Relaxed structures from a DFT study of interstitial H in amorphous In-Ga oxide (In:Ga = 1:5)

They can include metastable forms and reference structures, such as a clean host or a free molecule. Learned potentials proposed many of the starting structures, and made any amorphous part.

A periodic cell (Ga60HIn12O108, charge +1), relaxed in HSE06:
181
Lattice="12.9808 0 0 0 12.9808 0 0 0 12.9808" pbc="T T T"
O 6.188 9.804 0.142
Ga 1.199 10.628 0.08
O 0.029 12.097 0.129
O 10.689 8.304 0.542
O 2.895 11.276 0.511
Ga 0.684 7.557 0.64
O 2.091 3.942 0.708
O 8.603 0.722 0.761
O 0.452 1.988 0.943
O 4.268 2.007 0.906
O 12.246 4.49 0.913
O 2.498 7.4 0.866
Ga 5.767 6.144 0.965
O 9.286 10.852 0.979
O 7.785 3.722 1.156
Ga 12.885 0.32 1.485
Ga 3.67 3.56 1.648
In 10.813 6.459 1.658
O 5.169 7.75 1.673
Ga 5.034 0.316 1.782
Ga 7.733 1.967 1.774
In 10.801 2.792 1.789
Ga 10.183 9.486 1.846
Ga 9.576 12.481 1.828
Ga 5.717 9.683 1.929
O 11.112 0.585 2.006
Ga 0.652 3.7 2.03
O 7.329 6.133 2.016
O 1.097 10.328 1.954
O 12.785 7.062 2.145
O 5.905 11.637 2.238
O 4.595 5.018 2.271
Ga 3.467 7.926 2.357
O 10.163 4.751 2.627
O 3.968 9.696 2.615
Ga 2.727 11.032 2.604
O 6.327 1.341 2.739
O 3.497 12.784 2.726
Ga 8.093 4.621 2.907
O 9.812 7.982 3.013
O 11.053 10.643 2.973
O 0.811 0.317 3.109
O 9.005 2.49 3.082
O 2.497 2.901 3.184
O 7.04 9.548 3.293
O 12.22 2.863 3.363
O 8.661 12.145 3.446
O 0.853 4.934 3.495
In 7.637 7.543 3.59
Ga 2.547 1.074 3.658
In 12.963 10.261 3.707
Ga 6.964 11.453 3.698
Ga 0.754 6.882 3.844
O 6.515 3.899 3.857
O 2.523 7.444 3.851
Ga 5.219 5.223 4.011
O 1.905 10.617 4.326
In 11.348 4.508 4.442
O 8.398 5.728 4.354
O 12.628 8.316 4.442
In 12.399 0.908 4.508
Ga 6.194 2.216 4.51
O 5.791 6.89 4.518
Ga 2.166 4.253 4.698
Ga 10.818 8.019 4.662
Ga 9.254 1.984 4.849
O 4.508 1.608 4.862
In 10.078 11.524 4.893
O 10.46 0.681 5.017
O 3.746 5.124 5.135
O 2.573 0.112 5.237
O 12.2 11.679 5.216
O 6.171 12.149 5.281
O 10.906 6.33 5.361
O 7.631 1.575 5.507
O 10.037 9.443 5.464
O 9.801 3.606 5.632
Ga 4.396 12.716 5.607
O 1.175 6.065 5.679
In 2.984 7.129 6.032
O 8.03 7.74 6.003
O 2.233 3.012 6.085
Ga 2.22 10.469 6.093
O 12.294 4.025 6.312
In 8.914 5.768 6.319
Ga 6.238 7.246 6.299
O 3.967 10.925 6.277
O 0.253 1.2 6.351
Ga 4.043 2.634 6.623
O 5.88 3.041 6.582
Ga 8.546 9.437 6.628
O 8.761 11.371 6.562
O 1.651 8.79 6.674
O 4.691 8.068 6.806
Ga 1.929 0.489 6.933
O 6.714 9.823 6.914
Ga 6.969 11.741 7.01
Ga 12.554 11.704 7.026
Ga 0.054 5.58 7.054
O 6.835 5.721 7.174
O 4.033 0.756 7.282
O 1.384 11.705 7.263
Ga 7.451 2.011 7.355
Ga 0.577 2.788 7.373
Ga 10.593 3.463 7.383
Ga 4.896 9.841 7.531
O 9.38 2.021 7.713
O 12.091 10.004 7.715
Ga 0.2 8.542 7.825
O 10.07 5.162 8.014
O 12.218 6.917 7.992
O 7.077 0.357 8.092
O 4.051 3.885 8.123
Ga 5.879 4.412 8.063
O 11.364 12.548 8.112
O 0.992 4.448 8.236
O 2.775 6.587 8.191
O 1.745 1.629 8.426
O 11.928 2.638 8.426
O 9.202 9.238 8.393
O 5.554 11.417 8.38
O 7.089 3.17 8.791
Ga 2.661 4.862 8.84
Ga 10.234 0.837 8.852
O 3.543 9.534 8.917
In 10.473 10.793 8.864
Ga 4.633 12.914 8.852
Ga 10.913 6.247 9.426
Ga 2.776 7.933 9.409
O 0.97 8.473 9.522
O 2.996 12.424 9.611
O 9.2 12.373 9.589
O 5.776 5.292 9.832
Ga 8.304 8.517 9.772
O 6.596 7.998 9.949
Ga 7.349 -0.001 9.97
Ga 1.783 0.761 10.055
Ga 11.925 2.962 10.232
O 9.027 6.789 10.175
O 5.471 0.601 10.316
Ga 2.98 10.707 10.269
O 10.527 1.812 10.422
O 0.085 0.611 10.599
Ga 7.086 2.978 10.589
O 11.511 4.836 10.56
O 11.461 7.691 10.643
O 2.888 4.878 10.677
Ga 7.213 6.169 10.674
O 11.606 10.631 10.697
Ga 12.836 9.138 10.86
O 7.941 1.438 11.061
Ga 4.65 4.616 11.125
O 3.472 7.618 11.104
O 1.367 10.636 11.122
O 7.3 11.56 11.179
O 7.922 4.465 11.268
O 9.033 9.152 11.341
O 5.428 2.992 11.438
O 0.354 3.31 11.38
O 4.439 10.43 11.375
Ga 12.184 12.277 11.444
O 2.734 1.574 11.503
In 5.384 8.466 11.637
Ga 10.052 7.648 11.877
In 9.187 11.096 11.901
Ga 9.554 1.334 12.005
Ga 4.596 1.404 11.963
Ga 12.624 4.889 12.099
O 10.478 12.7 12.131
O 0.839 6.276 12.229
Ga 2.754 6.265 12.232
Ga 5.812 11.371 12.212
O 6.526 6.794 12.302
Ga 1.557 2.535 12.538
O 0.24 9.03 12.674
O 10.079 2.929 12.837
Ga 8.912 4.399 12.78
O 4.35 5.395 12.769
O 9.858 5.97 12.824
H 3.546 10.878 12.895
O 5.287 12.949 12.933

A periodic cell (Ga60HIn12O108, charge -1), relaxed in r2SCAN:
181
Lattice="12.9808 0 0 0 12.9808 0 0 0 12.9808" pbc="T T T"
Ga 1.082 10.551 -0.001
O 6.318 9.83 0.102
O 12.78 11.888 0.069
Ga 0.764 7.499 0.491
O 10.641 8.346 0.5
O 8.392 0.636 0.675
O 2.575 7.441 0.701
O 4.515 2.07 0.774
O 0.224 1.773 0.929
O 2.082 3.621 0.866
O 12.28 4.42 0.926
O 7.45 3.688 1.05
Ga 5.794 6.188 0.969
O 9.115 10.797 1.035
Ga 12.616 0.097 1.444
Ga 3.859 3.642 1.509
O 5.157 7.854 1.54
In 10.879 6.41 1.598
Ga 5.052 0.339 1.749
Ga 7.638 1.98 1.679
In 10.781 2.775 1.658
O 1.466 10.377 1.742
O 10.873 0.598 1.817
Ga 9.398 12.469 1.816
O 9.72 4.682 1.871
Ga 10.148 9.468 1.854
Ga 5.784 9.711 1.875
O 7.366 6.19 1.988
O 12.871 7.108 1.984
Ga 0.625 3.502 2.216
O 4.681 5.201 2.158
Ga 3.444 8.04 2.242
O 5.929 11.672 2.249
O 3.993 9.833 2.467
O 3.415 12.918 2.607
O 6.317 1.322 2.755
Ga 8.02 4.581 2.802
Ga 2.779 11.164 2.829
O 11.023 10.701 2.87
O 8.91 2.508 3.01
O 9.861 7.95 3.004
O 0.33 12.569 3.027
O 3.643 3.12 3.325
O 7.062 9.538 3.281
O 11.921 3.03 3.353
O 1.217 4.911 3.353
H 11.739 5.867 3.37
O 8.631 12.19 3.504
O 1.319 2.203 3.575
In 7.774 7.51 3.585
In 12.962 10.448 3.581
Ga 0.75 6.827 3.716
O 2.515 7.524 3.732
Ga 6.971 11.421 3.723
Ga 2.964 1.357 3.821
O 6.522 3.95 3.893
Ga 5.15 5.213 3.954
O 8.765 5.598 4.227
O 12.634 8.4 4.246
O 1.92 10.502 4.325
In 12.628 1.091 4.356
O 5.896 6.837 4.425
Ga 6.238 2.225 4.474
Ga 2.407 4.04 4.492
In 11.052 4.688 4.466
Ga 9.302 1.948 4.739
Ga 10.892 8.047 4.679
O 10.618 0.737 4.895
O 4.657 1.41 4.928
In 10.14 11.604 4.888
O 2.63 0.034 5.184
O 3.736 5.241 5.16
O 9.978 9.489 5.334
O 12.194 11.549 5.303
O 6.216 12.046 5.33
O 7.68 1.543 5.465
O 0.984 6.256 5.587
O 9.695 3.57 5.66
O 10.827 6.521 5.709
Ga 4.444 12.615 5.676
In 2.896 7.123 5.93
O 8.002 7.718 5.861
O 2.423 2.919 6.027
Ga 2.193 10.45 6.117
Ga 6.201 7.245 6.205
O 0.277 1.194 6.333
O 12.195 4.004 6.253
In 8.883 5.771 6.345
O 3.967 10.85 6.265
Ga 8.564 9.403 6.539
O 5.924 3.037 6.562
O 8.827 11.366 6.637
Ga 4.121 2.583 6.71
O 4.66 8.055 6.72
O 1.635 8.787 6.695
Ga 1.948 0.493 6.873
Ga 12.923 5.589 6.921
O 6.754 9.765 6.928
Ga 7.021 11.706 7.049
O 6.837 5.751 7.137
Ga 12.564 11.644 7.062
O 4.049 0.713 7.306
Ga 7.508 2.003 7.31
O 1.402 11.705 7.271
Ga 0.557 2.758 7.351
Ga 10.601 3.404 7.353
Ga 4.918 9.782 7.513
O 9.411 1.939 7.682
O 12.065 9.931 7.728
Ga 0.184 8.48 7.824
O 1.018 4.44 8.043
Ga 5.929 4.418 8.05
O 7.005 0.38 8.065
O 10.034 5.061 8.052
O 2.748 6.591 8.12
O 12.273 6.84 8.1
O 4.105 3.863 8.155
O 11.409 12.501 8.179
O 9.226 9.102 8.288
O 1.753 1.609 8.424
O 11.946 2.599 8.424
O 5.577 11.363 8.37
O 7.19 3.207 8.748
Ga 2.649 4.854 8.729
Ga 10.232 0.777 8.843
In 10.389 10.744 8.792
O 3.544 9.517 8.868
Ga 4.645 12.862 8.851
Ga 10.887 6.129 9.417
Ga 2.779 7.917 9.354
O 0.992 8.561 9.531
O 9.13 12.332 9.493
O 2.993 12.377 9.548
Ga 8.276 8.443 9.663
O 5.799 5.28 9.802
O 6.571 7.962 9.917
Ga 7.326 12.967 9.934
Ga 1.77 0.698 10.044
O 8.99 6.733 10.084
Ga 11.941 2.867 10.244
Ga 3.058 10.683 10.261
O 5.445 0.477 10.357
O 10.528 1.726 10.415
O 11.559 4.75 10.541
O 0.061 0.56 10.599
Ga 7.147 3.027 10.569
O 2.864 4.853 10.564
O 11.406 7.612 10.597
O 11.618 10.558 10.595
Ga 7.234 6.121 10.678
Ga 12.668 8.988 10.77
O 7.913 1.429 10.985
Ga 4.619 4.539 11.021
O 3.509 7.564 11.017
O 5.4 2.917 11.225
O 9.021 9.121 11.224
O 7.247 11.566 11.155
O 4.503 10.329 11.307
O 1.578 10.838 11.273
O 0.366 3.203 11.412
O 7.936 4.476 11.352
Ga 12.081 12.22 11.357
O 2.684 1.46 11.548
In 5.404 8.44 11.645
Ga 4.58 1.374 11.933
Ga 10.012 7.643 11.851
Ga 9.48 1.274 11.981
In 9.042 11.007 11.971
O 10.361 12.605 12.038
Ga 12.631 4.794 12.116
O 0.881 6.179 12.138
Ga 2.787 6.21 12.111
Ga 5.752 11.346 12.179
O 6.505 6.76 12.291
O 0.214 8.959 12.535
Ga 1.455 2.336 12.64
O 4.294 5.241 12.708
O 9.957 5.984 12.657
O 9.946 2.876 12.76
O 4.991 12.792 12.928
Ga 8.898 4.452 12.97

A periodic cell (Ga60HIn12O108, charge -1), relaxed in HSE06:
181
Lattice="12.9808 0 0 0 12.9808 0 0 0 12.9808" pbc="T T T"
Ga 1.065 10.537 0.007
O 6.288 9.823 0.106
O 12.777 11.882 0.069
Ga 0.752 7.479 0.493
O 10.627 8.346 0.513
O 8.392 0.642 0.677
O 2.562 7.456 0.695
O 4.518 2.063 0.769
O 0.258 1.745 0.934
O 2.09 3.607 0.866
O 12.293 4.369 0.925
Ga 5.792 6.201 0.976
O 9.119 10.805 1.042
O 7.469 3.69 1.059
Ga 12.614 0.091 1.447
Ga 3.861 3.627 1.511
In 10.843 6.429 1.615
O 5.145 7.849 1.572
Ga 5.048 0.336 1.747
Ga 7.647 1.985 1.683
In 10.78 2.783 1.666
O 1.447 10.404 1.75
O 10.87 0.606 1.785
Ga 9.396 12.48 1.818
O 9.726 4.687 1.875
Ga 10.142 9.474 1.86
Ga 5.768 9.707 1.882
O 7.361 6.197 1.994
O 12.854 7.054 1.97
O 4.697 5.178 2.145
Ga 0.633 3.494 2.215
Ga 3.426 8.049 2.236
O 5.917 11.667 2.253
O 3.972 9.839 2.449
O 3.416 12.92 2.616
O 6.319 1.321 2.743
Ga 8.02 4.59 2.803
Ga 2.768 11.171 2.828
O 11.023 10.695 2.873
O 8.919 2.505 3.01
O 9.841 7.957 3.004
O 0.289 12.577 3.047
O 3.642 3.114 3.321
O 7.046 9.534 3.28
O 11.917 3.027 3.357
O 1.212 4.902 3.364
H 11.726 5.867 3.377
O 8.629 12.174 3.497
O 1.319 2.2 3.57
In 7.761 7.509 3.591
In 12.95 10.459 3.596
Ga 0.741 6.824 3.711
O 2.498 7.529 3.721
Ga 6.965 11.416 3.719
Ga 2.964 1.361 3.829
O 6.521 3.941 3.886
Ga 5.158 5.21 3.942
O 8.744 5.605 4.232
O 12.616 8.397 4.208
O 1.907 10.522 4.325
In 12.622 1.114 4.352
O 5.904 6.825 4.43
Ga 6.25 2.216 4.465
Ga 2.421 4.041 4.485
In 11.08 4.689 4.487
Ga 9.315 1.955 4.739
Ga 10.881 8.054 4.674
O 10.619 0.731 4.873
O 4.67 1.411 4.93
In 10.13 11.601 4.886
O 3.733 5.259 5.133
O 2.64 0.046 5.189
O 9.97 9.487 5.335
O 12.167 11.518 5.319
O 6.204 12.04 5.324
O 7.692 1.557 5.463
O 0.983 6.276 5.586
O 9.717 3.574 5.654
O 10.806 6.531 5.699
Ga 4.444 12.623 5.685
In 2.894 7.132 5.914
O 7.992 7.728 5.868
O 2.454 2.918 6.009
Ga 2.186 10.457 6.114
Ga 6.198 7.239 6.205
O 0.279 1.227 6.317
O 12.196 4.026 6.268
In 8.883 5.788 6.335
O 3.957 10.855 6.259
Ga 8.558 9.413 6.543
O 5.939 3.03 6.573
O 8.802 11.366 6.598
Ga 4.139 2.58 6.705
O 4.656 8.058 6.699
O 1.629 8.795 6.69
Ga 1.934 0.502 6.86
Ga 12.957 5.588 6.931
O 6.747 9.768 6.941
Ga 7.013 11.708 7.04
O 6.844 5.75 7.133
Ga 12.549 11.619 7.07
O 4.053 0.72 7.31
Ga 7.512 1.998 7.312
O 1.385 11.717 7.25
Ga 0.55 2.758 7.368
Ga 10.595 3.423 7.361
Ga 4.912 9.788 7.497
O 9.418 1.949 7.688
Ga 0.19 8.475 7.828
O 12.066 9.92 7.754
O 1.051 4.435 8.026
O 7.019 0.375 8.065
O 4.124 3.875 8.139
Ga 5.949 4.414 8.05
O 10.03 5.08 8.051
O 2.752 6.598 8.108
O 12.283 6.833 8.097
O 11.393 12.49 8.172
O 9.213 9.138 8.3
O 5.565 11.376 8.349
O 1.743 1.598 8.417
O 11.946 2.632 8.432
Ga 2.676 4.863 8.715
Ga 10.217 0.768 8.842
O 7.197 3.202 8.754
In 10.405 10.739 8.829
O 3.546 9.517 8.862
Ga 4.638 12.862 8.852
Ga 2.785 7.919 9.345
Ga 10.898 6.125 9.423
O 0.997 8.544 9.531
O 9.124 12.323 9.481
O 2.991 12.372 9.555
Ga 8.296 8.442 9.675
O 5.819 5.271 9.81
O 6.596 7.958 9.935
Ga 7.328 12.971 9.936
Ga 1.77 0.695 10.041
O 9.001 6.738 10.103
O 5.447 0.483 10.35
Ga 11.927 2.875 10.251
Ga 3.068 10.678 10.262
O 10.541 1.709 10.416
O 2.882 4.871 10.545
O 0.072 0.525 10.596
Ga 7.146 3.033 10.573
O 11.565 4.75 10.557
O 11.413 7.612 10.596
O 11.647 10.553 10.592
Ga 7.239 6.126 10.694
Ga 12.685 8.981 10.773
O 7.924 1.436 10.975
Ga 4.626 4.544 11.024
O 3.515 7.574 11.009
O 5.4 2.919 11.227
O 9.047 9.134 11.224
O 7.248 11.585 11.175
O 4.533 10.328 11.273
O 1.605 10.786 11.293
O 0.362 3.182 11.413
O 7.934 4.478 11.364
Ga 12.074 12.214 11.366
O 2.686 1.46 11.541
In 5.409 8.443 11.627
Ga 4.579 1.374 11.929
Ga 10.026 7.645 11.855
Ga 9.48 1.269 11.982
In 9.019 11.004 11.994
O 10.345 12.588 12.018
Ga 12.649 4.771 12.13
O 0.89 6.159 12.149
Ga 2.793 6.224 12.102
Ga 5.747 11.344 12.183
O 6.489 6.77 12.295
O 0.202 8.942 12.545
Ga 1.46 2.324 12.642
O 4.287 5.258 12.696
O 9.952 5.993 12.674
O 9.945 2.868 12.769
O 4.986 12.79 12.925
Ga 8.908 4.448 12.972

A periodic cell (Ga60HIn12O108, charge -1), relaxed in r2SCAN:
181
Lattice="12.9808 0 0 0 12.9808 0 0 0 12.9808" pbc="T T T"
O 6.315 9.813 0.112
O 12.777 11.869 0.067
Ga 0.791 7.511 0.491
O 10.639 8.303 0.501
O 8.408 0.646 0.67
O 2.602 7.439 0.706
O 4.556 2.074 0.752
O 0.218 1.757 0.914
O 2.088 3.588 0.86
O 12.287 4.428 0.927
Ga 5.877 6.22 1.028
O 9.143 10.788 1.034
O 7.608 3.745 1.094
Ga 12.619 0.083 1.44
Ga 3.886 3.67 1.453
In 10.926 6.41 1.633
O 5.18 7.858 1.574
Ga 5.082 0.345 1.737
Ga 7.689 1.995 1.697
In 10.814 2.786 1.682
O 1.49 10.371 1.734
O 10.881 0.597 1.808
Ga 9.413 12.464 1.815
Ga 10.169 9.449 1.856
Ga 5.796 9.719 1.892
O 7.465 6.232 2
O 12.883 7.133 1.975
O 4.757 5.201 2.143
Ga 0.668 3.474 2.234
O 9.961 4.706 2.325
Ga 3.452 8.036 2.263
O 5.957 11.678 2.251
O 4.008 9.832 2.482
O 3.444 12.915 2.591
O 6.343 1.342 2.734
Ga 2.792 11.169 2.825
Ga 8.095 4.637 2.854
O 11.039 10.686 2.871
O 8.958 2.463 3.011
O 9.9 7.942 3.027
O 0.338 12.551 3.02
O 3.693 3.129 3.288
O 1.302 4.899 3.316
O 7.081 9.553 3.294
O 11.994 3.001 3.36
O 8.655 12.189 3.508
O 1.368 2.169 3.551
H 12.003 5.93 3.585
In 7.795 7.548 3.635
In 0 10.433 3.584
Ga 0.727 6.782 3.73
O 2.502 7.514 3.736
Ga 6.991 11.431 3.731
Ga 3.011 1.358 3.803
O 6.566 3.949 3.863
Ga 5.193 5.214 3.953
In 12.661 1.085 4.346
O 8.656 5.671 4.336
O 12.655 8.409 4.274
O 1.941 10.504 4.322
In 11.013 4.687 4.39
O 5.895 6.86 4.426
Ga 6.256 2.236 4.464
Ga 2.467 4.04 4.471
Ga 9.328 1.926 4.748
Ga 10.919 8.045 4.708
O 10.647 0.721 4.908
O 4.683 1.394 4.901
In 10.162 11.589 4.892
O 2.652 0.034 5.176
O 3.779 5.242 5.159
O 12.213 11.531 5.308
O 6.235 12.044 5.338
O 9.979 9.479 5.355
O 7.692 1.532 5.454
O 9.691 3.573 5.635
O 1.007 6.234 5.595
O 10.834 6.504 5.723
Ga 4.458 12.61 5.672
In 2.901 7.127 5.922
O 7.993 7.738 5.921
O 2.447 2.912 5.995
Ga 2.202 10.453 6.116
O 12.182 3.985 6.248
Ga 6.195 7.24 6.213
O 0.289 1.194 6.327
O 3.978 10.852 6.272
In 8.893 5.799 6.402
O 5.926 3.044 6.522
Ga 8.57 9.407 6.573
Ga 4.13 2.582 6.691
O 4.661 8.063 6.725
O 1.639 8.792 6.702
O 8.853 11.364 6.67
Ga 1.964 0.503 6.86
Ga 12.889 5.588 6.89
O 6.761 9.784 6.95
Ga 12.581 11.649 7.066
Ga 7.032 11.706 7.06
O 6.829 5.762 7.165
O 4.069 0.72 7.298
Ga 7.514 1.996 7.287
Ga 0.539 2.757 7.347
Ga 10.606 3.408 7.326
O 1.418 11.713 7.269
Ga 4.921 9.785 7.524
O 9.416 1.945 7.673
O 12.073 9.937 7.739
Ga 0.192 8.482 7.831
O 1.001 4.439 8.025
Ga 5.907 4.418 8.03
O 7.014 0.38 8.066
O 4.096 3.855 8.136
O 10.042 5.053 8.08
O 2.748 6.596 8.117
O 12.274 6.837 8.107
O 11.428 12.514 8.181
O 9.229 9.094 8.328
O 1.756 1.612 8.416
O 11.933 2.588 8.431
O 5.581 11.364 8.386
O 7.17 3.199 8.71
Ga 2.635 4.852 8.701
Ga 10.255 0.8 8.842
In 10.385 10.764 8.766
Ga 4.658 12.87 8.846
O 3.541 9.508 8.878
Ga 10.919 6.114 9.427
Ga 2.772 7.909 9.366
O 9.149 12.35 9.492
O 3.006 12.381 9.536
O 0.977 8.551 9.55
Ga 8.28 8.433 9.703
O 5.751 5.267 9.79
O 6.568 7.943 9.941
Ga 7.346 12.947 9.937
Ga 1.771 0.689 10.031
Ga 11.946 2.866 10.25
O 8.978 6.713 10.153
Ga 3.073 10.691 10.26
O 5.467 0.456 10.361
O 10.522 1.742 10.43
Ga 7.099 2.975 10.513
O 2.833 4.847 10.534
O 0.059 0.55 10.587
O 11.551 4.742 10.58
O 11.389 7.562 10.649
O 11.589 10.538 10.605
Ga 7.176 6.117 10.652
Ga 12.633 8.958 10.781
O 7.916 1.423 10.989
Ga 4.575 4.505 11.005
O 3.512 7.542 11.026
O 5.371 2.889 11.184
O 7.282 11.548 11.162
O 7.887 4.441 11.267
O 8.994 9.081 11.282
O 4.521 10.324 11.3
O 1.601 10.876 11.277
O 0.383 3.191 11.405
Ga 12.093 12.205 11.352
O 2.686 1.434 11.545
In 5.386 8.429 11.67
Ga 4.58 1.348 11.93
Ga 9.962 7.572 11.882
Ga 9.485 1.268 11.991
In 9.09 10.985 11.965
O 10.376 12.606 12.035
Ga 12.673 4.777 12.128
O 0.892 6.182 12.142
Ga 2.79 6.184 12.119
Ga 5.777 11.332 12.175
O 6.457 6.709 12.295
O 0.231 8.963 12.527
Ga 1.46 2.308 12.638
O 4.232 5.14 12.715
O 9.96 2.887 12.782
Ga 8.855 4.397 12.817
O 9.856 5.933 12.79
O 5.004 12.773 12.925
Ga 1.1 10.555 12.974

A periodic cell (Ga60HIn12O108, charge -1), relaxed in HSE06:
181
Lattice="12.9808 0 0 0 12.9808 0 0 0 12.9808" pbc="T T T"
O 6.281 9.806 0.116
O 12.764 11.854 0.067
Ga 0.79 7.485 0.495
O 10.618 8.3 0.517
O 8.406 0.655 0.672
O 4.562 2.072 0.735
O 2.601 7.44 0.701
O 0.233 1.718 0.91
O 2.078 3.561 0.864
O 12.296 4.374 0.93
O 7.642 3.761 1.113
Ga 5.924 6.263 1.078
O 9.139 10.795 1.053
Ga 12.61 0.068 1.443
Ga 3.892 3.683 1.405
O 5.184 7.868 1.629
Ga 5.08 0.352 1.732
Ga 7.703 2.009 1.702
In 10.818 2.787 1.687
In 10.892 6.43 1.659
O 1.472 10.402 1.738
O 10.874 0.599 1.778
Ga 9.405 12.477 1.823
Ga 10.168 9.457 1.867
Ga 5.785 9.731 1.905
O 7.511 6.263 2.016
O 12.872 7.081 1.962
O 4.805 5.192 2.114
Ga 0.675 3.474 2.233
Ga 3.44 8.055 2.255
O 5.952 11.684 2.258
O 9.979 4.709 2.351
O 3.986 9.85 2.454
O 3.449 12.928 2.597
O 6.348 1.351 2.719
Ga 2.781 11.188 2.819
Ga 8.113 4.652 2.869
O 11.042 10.685 2.875
O 8.975 2.454 3.012
O 9.889 7.957 3.038
O 0.301 12.56 3.039
O 3.698 3.146 3.256
O 1.289 4.897 3.33
O 7.069 9.559 3.305
O 11.994 2.997 3.361
O 1.373 2.172 3.54
O 8.654 12.18 3.509
H 11.981 5.946 3.597
In 12.972 10.446 3.599
Ga 0.725 6.788 3.725
O 2.494 7.527 3.724
In 7.799 7.564 3.661
Ga 6.988 11.435 3.735
Ga 3.022 1.381 3.802
O 6.578 3.948 3.859
Ga 5.203 5.21 3.934
O 12.643 8.414 4.236
In 12.661 1.113 4.337
O 1.932 10.531 4.319
In 11.033 4.683 4.404
O 8.652 5.684 4.353
O 5.917 6.843 4.428
Ga 6.277 2.232 4.451
Ga 2.487 4.048 4.45
Ga 10.92 8.053 4.712
Ga 9.345 1.926 4.75
O 10.655 0.712 4.888
O 4.699 1.41 4.897
In 10.156 11.587 4.894
O 3.779 5.269 5.121
O 2.666 0.056 5.174
O 12.189 11.495 5.329
O 6.22 12.047 5.335
O 9.976 9.477 5.367
O 7.706 1.54 5.45
O 9.709 3.571 5.631
O 1.004 6.27 5.591
O 10.828 6.516 5.724
Ga 4.456 12.626 5.677
In 2.9 7.143 5.903
O 7.987 7.751 5.936
O 2.491 2.913 5.96
Ga 2.196 10.468 6.109
Ga 6.194 7.232 6.212
O 0.293 1.235 6.305
O 12.174 4.005 6.258
O 3.967 10.864 6.269
In 8.901 5.824 6.404
O 5.951 3.042 6.531
Ga 8.565 9.423 6.584
O 8.825 11.368 6.628
Ga 4.156 2.583 6.675
O 4.661 8.069 6.698
O 1.636 8.808 6.695
Ga 1.95 0.52 6.839
Ga 12.909 5.591 6.882
O 6.752 9.79 6.959
Ga 12.565 11.62 7.078
Ga 7.022 11.711 7.052
O 6.84 5.768 7.17
O 1.4 11.733 7.244
O 4.076 0.731 7.298
Ga 7.519 1.993 7.288
Ga 10.598 3.425 7.333
Ga 0.524 2.761 7.362
Ga 4.914 9.793 7.506
O 9.422 1.952 7.678
Ga 0.206 8.476 7.836
O 12.076 9.921 7.77
O 1.032 4.44 7.984
Ga 5.931 4.417 8.032
O 7.023 0.378 8.066
O 4.118 3.871 8.107
O 10.041 5.074 8.083
O 2.759 6.609 8.094
O 12.292 6.828 8.106
O 11.406 12.495 8.176
O 9.204 9.128 8.35
O 1.744 1.606 8.406
O 11.931 2.622 8.439
O 5.568 11.376 8.366
O 7.183 3.198 8.716
Ga 2.659 4.863 8.661
Ga 10.231 0.781 8.839
In 10.403 10.749 8.816
Ga 4.646 12.868 8.844
O 3.548 9.502 8.878
Ga 10.948 6.107 9.43
Ga 2.784 7.902 9.36
O 9.134 12.333 9.475
O 2.997 12.374 9.537
O 0.988 8.527 9.552
Ga 8.29 8.429 9.728
O 5.761 5.252 9.804
Ga 7.34 12.944 9.938
Ga 1.765 0.687 10.023
O 6.583 7.937 9.984
O 8.973 6.717 10.194
Ga 11.93 2.864 10.257
Ga 3.074 10.685 10.257
O 5.461 0.442 10.357
O 10.529 1.717 10.427
Ga 7.097 2.978 10.515
O 2.835 4.861 10.486
O 0.065 0.512 10.581
O 11.557 4.737 10.594
O 11.394 7.56 10.645
O 11.625 10.526 10.601
Ga 7.165 6.116 10.682
Ga 12.655 8.948 10.786
O 7.921 1.424 10.978
Ga 4.557 4.482 10.991
O 3.513 7.529 11.024
O 5.364 2.873 11.161
O 7.274 11.558 11.18
O 7.874 4.439 11.29
O 9.027 9.095 11.286
O 4.528 10.316 11.282
O 1.614 10.821 11.289
O 0.373 3.164 11.406
Ga 12.082 12.194 11.36
O 2.681 1.429 11.536
In 5.37 8.428 11.667
Ga 4.574 1.34 11.924
Ga 9.977 7.566 11.886
Ga 9.482 1.256 11.991
In 9.049 10.981 12.002
O 10.352 12.58 12.011
Ga 12.682 4.746 12.144
Ga 2.783 6.168 12.103
O 0.894 6.154 12.155
Ga 5.76 11.328 12.174
O 6.39 6.693 12.313
O 0.224 8.938 12.539
Ga 1.455 2.286 12.642
O 4.155 5.062 12.701
O 9.96 2.873 12.787
Ga 8.873 4.391 12.817
O 9.866 5.93 12.807
O 4.992 12.767 12.925
Ga 1.082 10.538 12.978
